Relaxed crystal structures

MgTa2O4 (Pnnm), relaxed in HSE06:
{"group": "Pnnm", "cell": {"a": 5, "b": 10.65, "c": 2.907}, "sites": [["Mg", "2a", 0, 0, 0], ["Ta", "4g", 0.6455, 0.2434, 0], ["O", "4g", 0.2979, 0.1325, 0], ["O", "4g", 0.332, 0.3794, 0]]}

ScTa3O6 (P6322), relaxed in HSE06:
{"group": "P6_322", "cell": {"a": 5.011, "c": 10.829}, "sites": [["Sc", "2c", "1/3", "2/3", 0.25], ["Ta", "6g", 0.3311, 0, 0], ["O", "12i", 0.3347, 0.345, 0.121]]}

NaTaO2 (P63/mmc), relaxed in HSE06:
{"group": "P6_3/mmc", "cell": {"a": 2.937, "c": 11.586}, "sites": [["Na", "2a", 0, 0, 0], ["Ta", "2d", "1/3", "2/3", 0.75], ["O", "4f", "1/3", "2/3", 0.1373]]}

LiTaO2 (R3m), relaxed in HSE06:
{"group": "R3m", "cell": {"a": 2.88, "c": 15.967}, "sites": [["Li", "3a", 0, 0, 0.827], ["Ta", "3a", 0, 0, -0.0012], ["O", "3a", 0, 0, 0.249], ["O", "3a", 0, 0, 0.4158]]}

BeTa2O4 (P63/mmc), relaxed in HSE06:
{"group": "P6_3/mmc", "cell": {"a": 5.778, "c": 10.019}, "sites": [["Be", "4f", "1/3", "2/3", 0.0378], ["Ta", "2b", 0, 0, 0.25], ["Ta", "6h", 0.4995, -0.001, 0.25], ["O", "12k", 0.1799, 0.3598, 0.1175], ["O", "4f", "1/3", "2/3", 0.881]]}
